Relaxed crystal structures

Cs3NaAu3 (C2/m), relaxed in r2SCAN:
{"group": "C2/m", "cell": {"a": 13.085, "b": 5.113, "c": 17.165, "beta": 111.71}, "sites": [["Cs", "4i", 0.0232, 0, 0.2726], ["Cs", "4i", 0.176, 0, 0.5756], ["Cs", "4i", 0.3598, 0, 0.8712], ["Na", "4i", 0.3178, 0, 0.0806], ["Au", "4i", 0.0787, 0, 0.9626], ["Au", "4i", 0.3277, 0, 0.2672], ["Au", "4i", 0.4783, 0, 0.5776]]}

NaAuTe (P63/mmc), relaxed in HSEsol:
{"group": "P6_3/mmc", "cell": {"a": 4.62, "c": 8.408}, "sites": [["Na", "2a", 0, 0, 0], ["Au", "2c", "1/3", "2/3", 0.25], ["Te", "2d", "1/3", "2/3", 0.75]]}

NaAcAu2 (Fm-3m), relaxed in r2SCAN:
{"group": "Fm-3m", "cell": {"a": 7.46}, "sites": [["Na", "4a", 0, 0, 0], ["Ac", "4b", 0.5, 0.5, 0.5], ["Au", "8c", 0.25, 0.25, 0.25]]}

NaYAu2 (Fm-3m), no spin, relaxed in r2SCAN:
{"group": "Fm-3m", "cell": {"a": 6.997}, "sites": [["Na", "4a", 0, 0, 0], ["Y", "4b", 0.5, 0.5, 0.5], ["Au", "8c", 0.25, 0.25, 0.25]]}

NaAu4Ga2 (P21/c), relaxed in r2SCAN:
{"group": "P2_1/c", "cell": {"a": 8.267, "b": 7.387, "c": 9.293, "beta": 115.38}, "sites": [["Na", "4e", 0.2122, 0.0443, 0.1757], ["Au", "4e", 0.1486, 0.7191, 0.9267], ["Au", "4e", 0.167, 0.1019, 0.8403], ["Au", "4e", 0.3636, 0.1066, 0.5368], ["Au", "4e", 0.3801, 0.6463, 0.2666], ["Ga", "4e", -0.0002, 0.1303, 0.3855], ["Ga", "4e", 0.4849, 0.671, 0.5848]]}

NaAuSn (Pnma), relaxed in r2SCAN:
{"group": "Pnma", "cell": {"a": 7.513, "b": 4.601, "c": 8.099}, "sites": [["Na", "4c", 0.0155, 0.25, 0.1741], ["Au", "4c", 0.2939, 0.25, 0.8779], ["Sn", "4c", 0.1627, 0.25, 0.5639]]}

NaAuGe (Imm2), relaxed in r2SCAN:
{"group": "Imm2", "cell": {"a": 4.429, "b": 7.237, "c": 7.54}, "sites": [["Na", "2a", 0, 0, 0], ["Na", "2b", 0, 0.5, 0.1224], ["Au", "4d", 0, 0.2055, 0.4051], ["Ge", "4d", 0, 0.3239, 0.7286]]}

NaAuSn (Imm2), relaxed in r2SCAN:
{"group": "Imm2", "cell": {"a": 4.698, "b": 7.545, "c": 8.016}, "sites": [["Na", "2a", 0, 0, 0], ["Na", "2b", 0, 0.5, 0.1133], ["Au", "4d", 0, 0.2, 0.3942], ["Sn", "4d", 0, 0.3069, 0.7195]]}

NaAuPb2 (Cmcm), relaxed in r2SCAN:
{"group": "Cmcm", "cell": {"a": 4.615, "b": 11.324, "c": 8.285}, "sites": [["Na", "4c", 0, 0.0705, 0.25], ["Au", "4c", 0, 0.7924, 0.25], ["Pb", "8f", 0, 0.3587, 0.049]]}

Na2Au3Ga5 (Cmc21), relaxed in r2SCAN:
{"group": "Cmc2_1", "cell": {"a": 4.435, "b": 24.617, "c": 6.921}, "sites": [["Na", "4a", 0, 0.0155, 0], ["Na", "4a", 0, 0.3241, 0.0437], ["Au", "4a", 0, 0.106, 0.7388], ["Au", "4a", 0, 0.2752, 0.5633], ["Au", "4a", 0, 0.4461, 0.7817], ["Ga", "4a", 0, 0.1052, 0.3438], ["Ga", "4a", 0, 0.2065, 0.8553], ["Ga", "4a", 0, 0.2073, 0.2573], ["Ga", "4a", 0, 0.3801, 0.4793], ["Ga", "4a", 0, 0.4501, 0.1692]]}

CsNaAu2 (Pnma), relaxed in r2SCAN:
{"group": "Pnma", "cell": {"a": 8.878, "b": 4.79, "c": 12.118}, "sites": [["Cs", "4c", 0.1297, 0.25, 0.1231], ["Na", "4c", 0.4987, 0.25, 0.8919], ["Au", "4c", 0.1772, 0.25, 0.8169], ["Au", "4c", 0.2075, 0.25, 0.4129]]}

Cs4Na3CaAu8 (Pm), relaxed in r2SCAN:
{"group": "Pm", "cell": {"a": 8.992, "b": 4.776, "c": 12.118, "beta": 90.08}, "sites": [["Cs", "1a", 0.1297, 0, 0.1231], ["Cs", "1b", 0.373, 0.5, 0.6126], ["Cs", "1b", 0.8856, 0.5, 0.8759], ["Cs", "1a", 0.6291, 0, 0.3753], ["Ca", "1a", 0.5049, 0, 0.8892], ["Na", "1b", -0.0016, 0.5, 0.39], ["Na", "1b", 0.5038, 0.5, 0.1162], ["Na", "1a", 1.0007, 0, 0.603], ["Au", "1a", 0.1882, 0, 0.8137], ["Au", "1b", 0.3184, 0.5, 0.3158], ["Au", "1b", 0.8222, 0.5, 0.178], ["Au", "1a", 0.6817, 0, 0.6872], ["Au", "1a", 0.2073, 0, 0.4098], ["Au", "1b", 0.3094, 0.5, 0.9075], ["Au", "1b", 0.7907, 0.5, 0.5896], ["Au", "1a", 0.7087, 0, 0.0805]]}

Na5Au4Zn4 (I4/m), relaxed in r2SCAN:
{"group": "I4/m", "cell": {"a": 11.252, "c": 4.305}, "sites": [["Na", "2a", 0, 0, 0], ["Na", "8h", 0.3002, 0.3548, 0], ["Au", "8h", 0.0407, 0.2672, 0], ["Zn", "8h", 0.1086, 0.5543, 0]]}

Rb2NaAu2 (C2/c), relaxed in r2SCAN:
{"group": "C2/c", "cell": {"a": 12.164, "b": 6.882, "c": 8.614, "beta": 102.01}, "sites": [["Rb", "8f", 0.1473, 0.1434, 0.1367], ["Na", "4e", 0, 0.5732, 0.25], ["Au", "8f", 0.1476, 0.3422, 0.5104]]}

Na3Ba3Au2 (P-62m), relaxed in r2SCAN:
{"group": "P-62m", "cell": {"a": 8.785, "c": 4.471}, "sites": [["Na", "3f", 0.2265, 0, 0], ["Ba", "3g", 0.5672, 0, 0.5], ["Au", "2c", "1/3", "2/3", 0]]}
